Relaxed structures from a DFT study of Si substituting for Al at the coincidence interface of Al3Sc(111) with N-terminated TiN(111)

They can include metastable forms and reference structures, such as a clean host or a free molecule. Learned potentials proposed many of the starting structures, and made any amorphous part.

A periodic cell (Al53N48Sc18SiTi36), relaxed in r2SCAN with the first 36 atoms held:
156
Lattice="8.6688 5.0049 0 -8.6688 5.0049 0 2.8896 -1.6683 21.8474" pbc="T T T"
Ti 1.438 -0.829 17.757
Ti -2.889 1.67 17.79
Ti -0.014 1.67 17.79
Ti 2.89 1.67 17.79
Ti 5.765 1.67 17.79
Ti -4.341 4.185 17.79
Ti -1.451 4.177 17.757
Ti 1.438 4.185 17.79
Ti 4.328 4.176 17.757
Ti 7.218 4.185 17.79
Ti 0.001 6.675 17.79
Ti 2.876 6.675 17.79
N 0.024 -0.012 19.089
N 2.853 -0.012 19.089
N -1.451 2.543 19.089
N 4.328 2.543 19.089
N -2.866 4.993 19.089
N -0.037 4.993 19.089
N 2.913 4.993 19.089
N 5.742 4.993 19.089
N 1.438 7.548 19.089
N -4.341 2.508 19.23
N 1.438 2.508 19.23
N 7.218 2.508 19.23
Al 1.438 0.788 20.223
Al -5.83 3.368 20.223
Al -2.852 3.368 20.223
Al -0.051 3.368 20.223
Al 2.928 3.368 20.223
Al 5.728 3.368 20.223
Al 8.707 3.368 20.223
Al -1.451 5.793 20.223
Al 4.328 5.793 20.223
Sc -1.451 0.84 20.412
Sc 4.328 0.84 20.412
Sc 1.438 5.845 20.412
Sc -1.459 0.845 0.825
Al 1.431 0.836 0.843
Al -5.802 3.354 0.839
Al -2.894 3.353 0.842
Al -0.021 3.352 0.839
Al 2.884 3.353 0.844
Al 5.756 3.353 0.839
Al -1.458 5.84 0.842
Sc 1.431 5.85 0.825
Al 4.321 5.838 0.84
Sc -4.349 5.851 0.827
Al -0.004 8.359 0.841
Al -2.902 1.677 3.211
Al -0.017 1.681 3.219
Al 2.87 1.683 3.227
Sc -7.241 4.183 3.195
Al -4.354 4.192 3.215
Sc -1.463 4.184 3.194
Al 1.428 4.184 3.22
Sc 4.318 4.183 3.195
Al 7.209 4.192 3.215
Al -2.914 6.684 3.213
Al -0.011 6.684 3.211
Al 2.867 6.681 3.214
Al -0.02 0.019 5.571
Sc -4.351 2.517 5.587
Al -1.478 2.516 5.551
Al 4.31 2.515 5.568
Al -5.799 5.026 5.569
Al -2.92 5.027 5.566
Al -0.025 5.034 5.553
Al 2.867 5.019 5.57
Al 5.767 5.022 5.572
Sc -1.461 7.522 5.587
Al 1.427 7.517 5.571
Sc 1.392 2.537 5.65
Sc -1.425 0.904 7.943
Al -2.937 3.352 7.932
Al 5.779 3.363 7.936
Sc 1.396 5.793 7.943
Sc -4.355 5.854 7.947
Al -1.478 5.877 7.931
Al 4.321 5.859 7.938
Al -0.022 8.348 7.939
Al 2.87 8.333 7.936
Al 1.438 0.844 7.953
Al 2.881 3.342 7.954
Si -0.029 3.358 7.95
Sc -7.231 4.179 10.21
Sc -1.435 4.17 10.172
Sc 4.328 4.18 10.21
Al -0.045 1.635 10.401
Al -2.853 1.655 10.396
Al 2.927 1.651 10.393
Al -4.336 4.229 10.396
Al 1.455 4.234 10.403
Al 7.218 4.223 10.39
Al -2.936 6.653 10.394
Al 0.033 6.655 10.396
Al 2.846 6.66 10.389
N -4.337 2.513 11.393
N 1.436 2.514 11.375
N 7.219 2.509 11.393
N 2.917 0.026 11.529
N -1.444 2.476 11.523
N 4.33 2.474 11.529
N -2.92 5.027 11.519
N 0.029 5.025 11.523
N 2.858 5.035 11.533
N 5.809 5.033 11.525
N 8.631 5.024 11.533
N 1.44 7.476 11.525
Ti 1.441 0.831 12.829
Ti -5.79 3.346 12.828
Ti -2.884 3.349 12.823
Ti -0.012 3.347 12.825
Ti 2.894 3.347 12.829
Ti 5.768 3.346 12.828
Ti 8.672 3.345 12.83
Ti -1.45 5.833 12.824
Ti 4.331 5.838 12.83
Ti -1.45 0.84 12.861
Ti 4.33 0.84 12.859
Ti 1.441 5.846 12.861
N 1.44 -0.828 14.05
N -1.449 4.176 14.049
N 4.33 4.177 14.05
N -2.9 1.679 14.063
N 0.001 1.678 14.063
N 2.88 1.677 14.063
N 5.781 1.677 14.062
N -4.338 4.169 14.063
N 1.44 4.169 14.064
N 7.219 4.17 14.065
N -0.012 6.681 14.063
N 2.89 6.683 14.065
Ti -0.005 0.006 15.309
Ti 2.885 0.006 15.308
Ti -4.339 2.509 15.309
Ti -1.45 2.509 15.308
Ti 1.44 2.508 15.309
Ti 4.329 2.508 15.308
Ti 7.219 2.508 15.309
Ti -2.895 5.011 15.308
Ti -0.005 5.011 15.307
Ti 2.884 5.011 15.309
Ti 5.774 5.011 15.309
Ti 1.439 7.514 15.309
N -1.45 0.84 16.568
N 1.439 0.847 16.553
N 4.329 0.84 16.568
N -5.779 3.339 16.553
N -2.901 3.339 16.553
N 0 3.34 16.553
N 2.878 3.339 16.553
N 5.779 3.339 16.553
N 8.657 3.339 16.554
N 1.439 5.845 16.568
N -1.45 5.852 16.553
N 4.329 5.852 16.553

A periodic cell (Al53N48Sc18SiTi36), relaxed in r2SCAN with the first 36 atoms held:
156
Lattice="8.6688 5.0049 0 -8.6688 5.0049 0 2.8896 -1.6683 21.8474" pbc="T T T"
Ti 1.438 -0.829 17.757
Ti -2.889 1.67 17.79
Ti -0.014 1.67 17.79
Ti 2.89 1.67 17.79
Ti 5.765 1.67 17.79
Ti -4.341 4.185 17.79
Ti -1.451 4.177 17.757
Ti 1.438 4.185 17.79
Ti 4.328 4.176 17.757
Ti 7.218 4.185 17.79
Ti 0.001 6.675 17.79
Ti 2.876 6.675 17.79
N 0.024 -0.012 19.089
N 2.853 -0.012 19.089
N -1.451 2.543 19.089
N 4.328 2.543 19.089
N -2.866 4.993 19.089
N -0.037 4.993 19.089
N 2.913 4.993 19.089
N 5.742 4.993 19.089
N 1.438 7.548 19.089
N -4.341 2.508 19.23
N 1.438 2.508 19.23
N 7.218 2.508 19.23
Al 1.438 0.788 20.223
Al -5.83 3.368 20.223
Al -2.852 3.368 20.223
Al -0.051 3.368 20.223
Al 2.928 3.368 20.223
Al 5.728 3.368 20.223
Al 8.707 3.368 20.223
Al -1.451 5.793 20.223
Al 4.328 5.793 20.223
Sc -1.451 0.84 20.412
Sc 4.328 0.84 20.412
Sc 1.438 5.845 20.412
Sc -1.459 0.845 0.823
Al 1.431 0.833 0.839
Al -5.802 3.353 0.836
Al -2.893 3.353 0.84
Al -0.022 3.352 0.837
Al 2.886 3.353 0.84
Al 5.757 3.353 0.837
Sc -4.348 5.85 0.826
Al -1.458 5.838 0.839
Sc 1.431 5.849 0.823
Al 4.321 5.838 0.839
Al -0.003 8.358 0.839
Al -2.901 1.679 3.209
Al -0.022 1.678 3.209
Al 2.877 1.678 3.211
Sc -7.24 4.182 3.191
Al -4.352 4.189 3.212
Sc -1.463 4.184 3.192
Al 1.428 4.189 3.211
Sc 4.319 4.182 3.191
Al 7.207 4.188 3.209
Al -2.911 6.683 3.211
Al -0.012 6.682 3.21
Al 2.869 6.683 3.208
Al -0.027 0.016 5.562
Sc -4.353 2.519 5.583
Al -1.465 2.516 5.563
Sc 1.426 2.518 5.585
Al 4.315 2.512 5.569
Al -5.795 5.023 5.571
Al -2.922 5.027 5.577
Al -0.019 5.022 5.564
Al 2.865 5.025 5.561
Al 5.764 5.023 5.562
Sc -1.465 7.522 5.583
Al 1.425 7.517 5.561
Al 1.401 0.85 7.919
Sc -1.467 0.852 7.945
Al -5.79 3.347 7.932
Al -0.011 3.347 7.934
Al 5.768 3.347 7.931
Al -2.923 3.36 7.936
Al 2.858 3.372 7.919
Al -1.479 5.863 7.936
Sc 1.422 5.855 7.945
Al 4.315 5.872 7.935
Al -0.034 8.347 7.935
Sc -4.406 5.885 8.003
Sc -7.237 4.185 10.193
Sc -1.448 4.178 10.207
Sc 4.319 4.182 10.193
Al -2.852 1.649 10.393
Al -0.047 1.647 10.373
Si 2.994 1.613 10.433
Al -4.333 4.217 10.391
Al 1.443 4.23 10.375
Al 7.216 4.231 10.392
Al -2.923 6.655 10.389
Al 0.039 6.657 10.393
Al 2.839 6.658 10.39
N 1.527 2.462 11.297
N -4.341 2.515 11.39
N 7.215 2.512 11.39
N -0.033 0.029 11.523
N 2.918 0.074 11.498
N 4.29 2.449 11.498
N -1.435 2.473 11.524
N -2.929 5.032 11.525
N 0.036 5.02 11.524
N 2.852 5.027 11.524
N 5.8 5.025 11.523
N 1.442 7.487 11.524
Ti 1.43 0.829 12.842
Ti -5.789 3.346 12.83
Ti -2.884 3.345 12.825
Ti 5.769 3.346 12.83
Ti 8.672 3.347 12.825
Ti -0.018 3.35 12.838
Ti 2.891 3.357 12.842
Ti -1.447 5.837 12.826
Ti 4.331 5.837 12.826
Ti -1.451 0.841 12.855
Ti 4.345 0.832 12.88
Ti 1.439 5.846 12.856
N -1.445 4.174 14.048
N 1.439 -0.828 14.05
N -2.901 1.677 14.063
N -0.001 1.678 14.066
N 2.879 1.677 14.063
N 5.783 1.677 14.067
N -4.338 4.168 14.067
N 1.438 4.171 14.065
N 4.329 4.177 14.05
N 7.215 4.168 14.061
N -0.01 6.683 14.063
N 2.89 6.687 14.06
Ti -0.006 0.006 15.305
Ti 2.884 0.008 15.311
Ti -4.339 2.513 15.308
Ti -1.447 2.504 15.307
Ti 1.441 2.508 15.313
Ti 4.328 2.509 15.31
Ti 7.216 2.506 15.308
Ti -2.893 5.01 15.31
Ti 0 5.011 15.307
Ti 2.884 5.011 15.305
Ti 5.771 5.01 15.308
Ti 1.439 7.517 15.307
N -1.451 0.839 16.567
N 1.438 0.846 16.553
N 4.33 0.839 16.567
N -5.779 3.339 16.554
N -2.899 3.338 16.554
N 0 3.34 16.554
N 2.878 3.341 16.553
N 5.779 3.339 16.554
N 8.656 3.339 16.552
N 1.44 5.847 16.568
N -1.448 5.851 16.553
N 4.328 5.854 16.553

A slab (Al53N48Sc18SiTi36), relaxed in r2SCAN with the first 36 atoms held:
156
Lattice="8.6688 5.0049 0 -8.6688 5.0049 0 0 0 33.49" pbc="T T F"
Ti -2.889 1.67 12.505
Ti -0.014 1.67 12.505
Ti 2.89 1.67 12.505
Ti -7.231 4.176 12.472
Ti -4.341 4.185 12.505
Ti -1.452 4.176 12.472
Ti 1.438 4.185 12.505
Ti 4.328 4.176 12.472
Ti 7.217 4.185 12.505
Ti -2.904 6.675 12.505
Ti 0.001 6.675 12.505
Ti 2.876 6.675 12.505
N -1.452 2.543 13.804
N 4.328 2.543 13.804
N -8.645 4.993 13.804
N -5.816 4.993 13.804
N -2.866 4.993 13.804
N -0.037 4.993 13.804
N 2.913 4.993 13.804
N 5.742 4.993 13.804
N 1.438 7.548 13.804
N -4.341 2.508 13.945
N 1.438 2.508 13.945
N -1.451 7.513 13.945
Al -5.83 3.368 14.939
Al -2.852 3.368 14.939
Al -0.051 3.368 14.939
Al 2.928 3.368 14.939
Al 5.728 3.368 14.939
Al -7.231 5.793 14.939
Al -1.451 5.793 14.939
Al 4.328 5.793 14.939
Al 0.038 8.373 14.939
Sc -1.452 0.84 15.127
Sc -4.341 5.845 15.127
Sc 1.438 5.845 15.127
N -0.006 0.004 6.502
N -4.34 2.507 6.503
N -1.451 2.507 6.502
N 1.439 2.507 6.503
N 4.328 2.507 6.502
N -5.785 5.009 6.502
N -2.895 5.009 6.502
N -0.006 5.009 6.502
N 2.884 5.009 6.502
N 5.773 5.009 6.502
N -1.451 7.512 6.503
N 1.439 7.512 6.502
Ti -1.451 0.839 7.33
Ti 1.439 0.839 7.331
Ti -5.785 3.341 7.331
Ti -2.895 3.341 7.331
Ti -0.006 3.341 7.331
Ti 2.884 3.341 7.331
Ti 5.773 3.341 7.331
Ti -4.34 5.844 7.329
Ti -1.451 5.843 7.331
Ti 1.439 5.844 7.33
Ti 4.328 5.844 7.331
Ti -0.006 8.346 7.331
N -2.895 1.673 8.867
N -0.007 1.673 8.868
N 2.884 1.673 8.868
N -7.23 4.176 8.866
N -4.341 4.176 8.868
N -1.451 4.176 8.866
N 1.439 4.176 8.868
N 4.328 4.176 8.866
N 7.218 4.176 8.868
N -2.896 6.678 8.868
N -0.006 6.678 8.868
N 2.883 6.678 8.868
Ti -0.008 0.007 10.025
Ti -4.341 2.508 10.033
Ti -1.451 2.506 10.025
Ti 1.439 2.508 10.033
Ti 4.328 2.506 10.025
Ti -5.783 5.011 10.025
Ti -2.897 5.012 10.024
Ti -0.004 5.011 10.025
Ti 2.882 5.012 10.024
Ti 5.775 5.011 10.024
Ti -1.451 7.513 10.033
Ti 1.439 7.511 10.025
N -1.451 0.84 11.29
N 1.438 0.844 11.277
N -5.782 3.34 11.276
N -2.9 3.34 11.276
N -0.003 3.34 11.276
N 2.879 3.34 11.277
N 5.777 3.34 11.276
N -4.341 5.845 11.29
N -1.451 5.849 11.277
N 1.438 5.845 11.29
N 4.328 5.849 11.277
N -0.01 8.345 11.277
Al -2.905 1.681 17.404
Al 0.003 1.682 17.401
Al 2.873 1.682 17.404
Sc -7.231 4.178 17.385
Al -4.341 4.164 17.399
Sc -1.452 4.177 17.384
Al 1.437 4.165 17.4
Sc 4.327 4.177 17.385
Al -2.886 6.687 17.401
Al -0.016 6.686 17.404
Al 2.892 6.687 17.401
Al -1.452 9.17 17.4
Sc -4.342 2.511 19.75
Al -0.008 0.007 19.772
Al -1.454 2.515 19.776
Sc 1.436 2.512 19.753
Al 4.326 2.515 19.773
Al -5.791 5.011 19.772
Al -2.895 5.011 19.772
Al -0.012 5.011 19.776
Al 2.882 5.013 19.772
Al 5.768 5.012 19.773
Sc -1.453 7.516 19.75
Al 1.436 7.519 19.774
Sc -1.454 0.843 22.136
Al 1.433 0.842 22.135
Al -5.792 3.348 22.129
Al -2.893 3.35 22.133
Al -0.017 3.352 22.141
Al 2.882 3.351 22.133
Al 5.767 3.351 22.129
Al -1.454 5.844 22.136
Sc -4.346 5.851 22.133
Sc 1.437 5.851 22.136
Al 4.326 5.85 22.137
Al -0.008 8.351 22.134
Al -2.875 1.666 24.537
Al -0.042 1.663 24.542
Al 2.89 1.676 24.526
Sc -7.234 4.184 24.472
Al -4.354 4.223 24.508
Sc -1.467 4.191 24.497
Al 1.436 4.22 24.536
Sc 4.324 4.184 24.473
Al 7.212 4.206 24.542
Al -2.939 6.675 24.515
Al 0.016 6.674 24.536
Al 2.861 6.677 24.547
Sc 1.426 2.53 26.823
Sc -4.307 2.592 26.818
Si -2.954 5.057 26.847
Sc -1.494 7.464 26.819
Al -1.43 2.495 26.987
Al 0.028 5.019 26.986
Al 5.786 5.036 27.011
Al 8.616 5.016 26.983
Al -5.766 5.072 26.968
Al 2.867 5.066 26.983
Al -4.371 7.485 26.97
Al 1.436 7.51 27.011

A slab (Al53N48Sc18SiTi36), relaxed in r2SCAN with the first 36 atoms held:
156
Lattice="8.6688 5.0049 0 -8.6688 5.0049 0 0 0 33.49" pbc="T T F"
Ti -2.889 1.67 12.505
Ti -0.014 1.67 12.505
Ti 2.89 1.67 12.505
Ti -7.231 4.176 12.472
Ti -4.341 4.185 12.505
Ti -1.452 4.176 12.472
Ti 1.438 4.185 12.505
Ti 4.328 4.176 12.472
Ti 7.217 4.185 12.505
Ti -2.904 6.675 12.505
Ti 0.001 6.675 12.505
Ti 2.876 6.675 12.505
N -1.452 2.543 13.804
N 4.328 2.543 13.804
N -8.645 4.993 13.804
N -5.816 4.993 13.804
N -2.866 4.993 13.804
N -0.037 4.993 13.804
N 2.913 4.993 13.804
N 5.742 4.993 13.804
N 1.438 7.548 13.804
N -4.341 2.508 13.945
N 1.438 2.508 13.945
N -1.451 7.513 13.945
Al -5.83 3.368 14.939
Al -2.852 3.368 14.939
Al -0.051 3.368 14.939
Al 2.928 3.368 14.939
Al 5.728 3.368 14.939
Al -7.231 5.793 14.939
Al -1.451 5.793 14.939
Al 4.328 5.793 14.939
Al 0.038 8.373 14.939
Sc -1.452 0.84 15.127
Sc -4.341 5.845 15.127
Sc 1.438 5.845 15.127
N -0.006 0.004 6.502
N -4.341 2.507 6.503
N -1.451 2.507 6.502
N 1.439 2.507 6.503
N 4.328 2.507 6.502
N -5.786 5.009 6.502
N -2.896 5.009 6.502
N -0.006 5.009 6.502
N 2.884 5.009 6.502
N 5.773 5.009 6.502
N -1.451 7.512 6.503
N 1.439 7.512 6.502
Ti -1.451 0.839 7.33
Ti 1.439 0.838 7.331
Ti -5.785 3.341 7.331
Ti -2.895 3.341 7.331
Ti -0.006 3.341 7.331
Ti 2.884 3.341 7.331
Ti 5.773 3.341 7.331
Ti -4.341 5.843 7.329
Ti -1.451 5.843 7.331
Ti 1.439 5.844 7.33
Ti 4.328 5.843 7.331
Ti -0.006 8.346 7.331
N -2.896 1.673 8.867
N -0.007 1.673 8.868
N 2.884 1.673 8.868
N -7.23 4.176 8.866
N -4.341 4.176 8.868
N -1.451 4.176 8.866
N 1.439 4.176 8.868
N 4.328 4.176 8.866
N 7.218 4.176 8.868
N -2.896 6.678 8.868
N -0.006 6.678 8.868
N 2.883 6.678 8.868
Ti -0.008 0.007 10.025
Ti -4.34 2.508 10.033
Ti -1.451 2.506 10.025
Ti 1.439 2.508 10.033
Ti 4.328 2.506 10.025
Ti -5.783 5.011 10.025
Ti -2.897 5.012 10.024
Ti -0.004 5.011 10.025
Ti 2.882 5.012 10.025
Ti 5.775 5.011 10.024
Ti -1.451 7.513 10.033
Ti 1.439 7.511 10.024
N -1.451 0.84 11.29
N 1.438 0.844 11.277
N -5.782 3.34 11.276
N -2.9 3.34 11.276
N -0.003 3.34 11.276
N 2.879 3.34 11.277
N 5.777 3.34 11.276
N -4.341 5.845 11.29
N -1.451 5.849 11.277
N 1.438 5.845 11.29
N 4.328 5.849 11.277
N -0.01 8.345 11.277
Al -2.905 1.682 17.403
Al 0.004 1.681 17.399
Al 2.875 1.68 17.403
Sc -7.23 4.176 17.384
Al -4.342 4.166 17.401
Sc -1.452 4.178 17.386
Al 1.439 4.165 17.398
Sc 4.329 4.177 17.384
Al -2.888 6.686 17.403
Al -0.016 6.686 17.403
Al 2.894 6.687 17.4
Al -1.452 9.169 17.398
Sc 1.437 2.511 19.746
Al -0.004 0.004 19.77
Sc -4.34 2.509 19.75
Al -1.453 2.515 19.772
Al 4.329 2.509 19.778
Al -5.785 5.012 19.778
Al -2.901 5.014 19.785
Al -0.012 5.011 19.772
Al 2.887 5.01 19.77
Al 5.767 5.006 19.775
Sc -1.45 7.515 19.75
Al 1.44 7.522 19.776
Sc -1.453 0.841 22.127
Al 1.429 0.845 22.118
Al -5.786 3.346 22.134
Al -2.897 3.346 22.134
Al -0.012 3.348 22.123
Al 5.772 3.345 22.134
Al 2.877 3.351 22.116
Al -1.454 5.85 22.138
Al 4.328 5.84 22.142
Sc 1.439 5.85 22.127
Al 0.002 8.354 22.137
Sc -4.363 5.86 22.183
Al -0.057 1.664 24.5
Sc 4.293 4.114 24.477
Sc -7.191 4.241 24.477
Al -4.321 4.197 24.548
Sc -1.442 4.174 24.472
Al 1.425 4.232 24.494
Al 7.219 4.203 24.532
Al 5.789 6.646 24.537
Si -5.73 6.651 24.508
Al 0.034 6.688 24.537
Al 2.866 6.67 24.537
Al -2.9 6.656 24.554
Sc 1.496 2.486 26.687
Sc -4.325 2.507 26.825
Sc -1.433 7.517 26.825
Al -0.014 0.027 26.963
Al -1.423 2.47 26.972
Al -5.726 5.016 27.017
Al -2.891 5.019 27.004
Al 0.047 5.021 26.975
Al 2.871 5.022 26.962
Al 5.806 5.02 26.995
Al -4.305 7.473 27.017
Al 1.456 7.493 26.992
